Relaxed surfaces of FeCo2Sn3 (Pmma)

Miller indices refer to the conventional cell with roughly a = 5.2 Å, b = 4.3 Å, c = 9.3 Å. A slab's termination, or an adsorbate's site, needn't be the most stable one. Unless it was free, the lattice is the bulk crystal's, which may come from another functional.

A (013) slab (40 Co, 20 Fe and 60 Sn atoms), relaxed in r2SCAN:
120
Lattice="5.2049 0 0 0 32.0881 0 0 0 26.8672" pbc="T T F"
Co 2.664 1.18 7.451
Co 5.143 1.18 7.451
Sn 3.904 3.462 7.489
Sn 3.904 8.473 7.523
Sn 3.904 24.337 7.573
Sn 1.301 5.88 7.769
Sn 3.904 19.345 7.827
Co 3.904 5.981 7.863
Sn 1.301 21.757 7.896
Co 3.904 21.906 8.019
Fe 2.645 10.591 8.499
Fe 5.163 10.591 8.499
Fe 2.645 26.465 8.502
Fe 5.162 26.465 8.502
Sn 3.904 31.434 8.638
Sn 1.301 12.992 8.749
Sn 1.301 28.858 8.67
Sn 3.904 15.623 8.814
Sn 1.301 2.557 9.048
Co 1.301 31.483 8.961
Sn 1.301 18.298 9.102
Co 1.301 15.574 9.208
Co 2.622 4.669 9.72
Co 5.185 4.669 9.72
Co 0.022 20.531 9.864
Co 2.58 20.531 9.864
Co 3.904 9.483 10.237
Sn 3.904 12.139 10.222
Sn 3.904 28.07 10.184
Sn 3.904 6.873 10.269
Co 3.904 25.404 10.259
Sn 1.301 9.283 10.359
Sn 3.904 22.766 10.388
Sn 1.301 25.221 10.405
Fe 0.028 30.3 10.719
Fe 2.575 30.3 10.719
Fe 0.02 14.321 10.895
Fe 2.582 14.321 10.895
Sn 1.301 0.512 11.334
Sn 3.904 3.257 11.41
Co 1.301 3.144 11.59
Sn 1.301 5.89 11.598
Sn 1.301 16.569 11.589
Sn 3.904 19.221 11.598
Sn 1.301 21.861 11.727
Co 1.301 19.161 11.799
Co 2.615 8.091 12.225
Co 5.192 8.091 12.225
Co 2.62 24.08 12.291
Co 5.187 24.08 12.291
Co 3.904 29.032 12.608
Sn 3.904 31.654 12.627
Co 3.904 12.999 12.701
Sn 1.301 28.964 12.692
Sn 3.904 10.338 12.763
Sn 1.301 12.911 12.809
Sn 3.904 15.622 12.831
Sn 3.904 26.357 12.758
Fe 2.603 1.827 13.311
Fe 5.204 1.827 13.311
Fe 0.001 17.884 13.555
Fe 2.601 17.884 13.555
Sn 1.301 4.089 14.035
Sn 3.904 6.8 14.058
Sn 1.301 9.373 14.104
Sn 1.301 25.442 14.108
Co 1.301 6.713 14.166
Sn 1.301 20.145 14.239
Sn 3.904 22.834 14.175
Co 1.301 22.766 14.258
Co 0.013 11.621 14.641
Co 2.59 11.621 14.641
Co 0.018 27.718 14.575
Co 2.585 27.718 14.575
Co 3.904 0.55 15.067
Sn 3.904 29.938 15.139
Sn 1.301 0.489 15.269
Sn 3.904 3.142 15.277
Sn 3.904 13.821 15.268
Co 3.904 16.567 15.276
Sn 1.301 16.454 15.457
Sn 3.904 19.199 15.532
Fe 2.623 5.39 15.971
Fe 5.184 5.39 15.971
Fe 2.63 21.499 16.147
Fe 5.178 21.499 16.147
Sn 3.904 10.428 16.507
Sn 3.904 26.578 16.461
Sn 1.301 29.033 16.478
Sn 1.301 7.572 16.645
Co 1.301 10.228 16.63
Sn 1.301 12.838 16.597
Co 1.301 26.395 16.607
Sn 1.301 23.729 16.683
Co 2.624 31.268 17.002
Co 5.183 31.268 17.002
Co 0.02 15.042 17.147
Co 2.583 15.042 17.147
Co 3.904 4.136 17.659
Sn 3.904 1.412 17.765
Sn 3.904 17.154 17.818
Co 3.904 20.315 17.904
Sn 1.301 4.088 18.052
Sn 3.904 6.718 18.117
Sn 1.301 20.365 18.229
Sn 3.904 22.94 18.196
Fe 0.042 9.12 18.367
Fe 2.561 9.12 18.367
Fe 0.042 25.333 18.364
Fe 2.56 25.333 18.364
Co 1.301 29.893 18.847
Sn 1.301 0.366 19.039
Co 1.301 13.73 19.003
Sn 3.904 30.041 18.971
Sn 3.904 13.831 19.097
Sn 1.301 11.238 19.344
Sn 1.301 27.462 19.293
Sn 1.301 16.249 19.378
Co 0.061 18.531 19.416
Co 2.542 18.531 19.416

A (201) slab (40 Co, 20 Fe and 60 Sn atoms), relaxed in r2SCAN:
120
Lattice="8.7458 0 0 0 19.1922 0 0 0 26.8046" pbc="T T F"
Fe 4.373 10.129 7.245
Fe 4.373 0.551 7.382
Sn 2.18 6.377 7.538
Sn 6.566 6.377 7.538
Sn 1.998 9.443 7.749
Sn 6.748 9.443 7.749
Sn 4.373 17.16 7.728
Co 4.373 7.807 7.857
Sn 0 17.176 7.891
Co 0 7.764 7.96
Sn 1.986 0.978 8.159
Sn 6.76 0.978 8.159
Co 0 5.133 8.434
Co 4.373 5.145 8.508
Co 4.373 14.797 8.632
Co 0 14.705 8.672
Sn 4.373 12.274 8.824
Co 4.373 2.408 8.965
Sn 0 12.185 8.978
Co 0 2.393 9.148
Sn 2.134 3.856 9.27
Sn 6.612 3.856 9.27
Fe 0 9.582 9.496
Fe 4.373 9.632 9.553
Fe 4.373 0.021 9.66
Fe 0 0.055 9.665
Sn 2.186 15.27 9.746
Sn 6.56 15.27 9.746
Sn 0 6.943 10.285
Sn 4.373 6.998 10.254
Co 4.373 16.746 10.422
Co 0 16.673 10.497
Sn 2.167 18.149 10.663
Sn 6.579 18.149 10.663
Co 4.373 4.409 10.803
Co 4.373 14.017 10.839
Co 0 4.428 10.893
Sn 2.156 10.041 10.922
Sn 6.59 10.041 10.922
Co 0 14.031 10.887
Co 4.373 11.403 11.419
Co 0 11.398 11.528
Sn 0 1.922 11.616
Sn 4.373 1.919 11.555
Sn 2.168 12.929 11.912
Sn 6.578 12.929 11.912
Fe 0 8.945 12.088
Fe 4.373 8.994 12.054
Fe 0 18.452 12.216
Fe 4.373 18.491 12.219
Sn 2.194 4.818 12.287
Sn 6.552 4.818 12.287
Co 4.373 6.371 12.741
Co 0 6.399 12.777
Sn 0 15.79 12.837
Sn 4.373 15.828 12.777
Sn 2.203 7.785 13.1
Sn 6.542 7.785 13.1
Co 4.373 3.719 13.373
Co 0 3.759 13.43
Co 0 13.323 13.447
Co 4.373 13.347 13.356
Sn 2.169 18.886 13.703
Sn 6.576 18.886 13.703
Co 4.373 1.079 14.026
Sn 0 10.842 14.026
Sn 4.373 10.88 13.967
Co 0 1.107 14.062
Sn 2.179 2.66 14.516
Sn 6.567 2.66 14.516
Fe 0 8.179 14.584
Fe 4.373 8.217 14.587
Fe 0 17.675 14.749
Fe 4.373 17.725 14.715
Sn 2.205 13.741 14.891
Sn 6.541 13.741 14.891
Sn 0 5.559 15.249
Sn 4.373 5.556 15.188
Co 4.373 15.272 15.275
Co 0 15.267 15.384
Co 4.373 3.05 15.911
Co 4.373 12.638 15.916
Sn 2.217 16.628 15.881
Sn 6.529 16.628 15.881
Co 0 3.069 16.001
Co 0 12.653 15.964
Sn 2.206 8.521 16.14
Sn 6.539 8.521 16.14
Co 4.373 9.997 16.307
Co 0 9.924 16.382
Sn 0 0.479 16.55
Sn 4.373 0.535 16.518
Fe 4.373 7.423 17.139
Fe 0 7.456 17.143
Sn 2.187 11.4 17.057
Sn 6.559 11.4 17.057
Fe 0 17.038 17.25
Fe 4.373 17.088 17.307
Sn 2.239 3.622 17.534
Sn 6.507 3.622 17.534
Co 4.373 5.084 17.655
Co 0 5.069 17.839
Sn 4.373 14.485 17.825
Sn 0 14.395 17.979
Co 4.373 11.965 18.132
Co 0 11.873 18.171
Co 0 2.333 18.296
Co 4.373 2.345 18.369
Sn 2.387 6.5 18.645
Sn 6.358 6.5 18.645
Co 4.373 18.905 18.844
Sn 4.373 9.494 18.912
Co 0 18.862 18.946
Sn 0 9.51 19.075
Sn 2.375 17.227 19.054
Sn 6.371 17.227 19.054
Sn 2.193 1.101 19.265
Sn 6.553 1.101 19.265
Fe 0 6.927 19.422
Fe 0 16.541 19.558
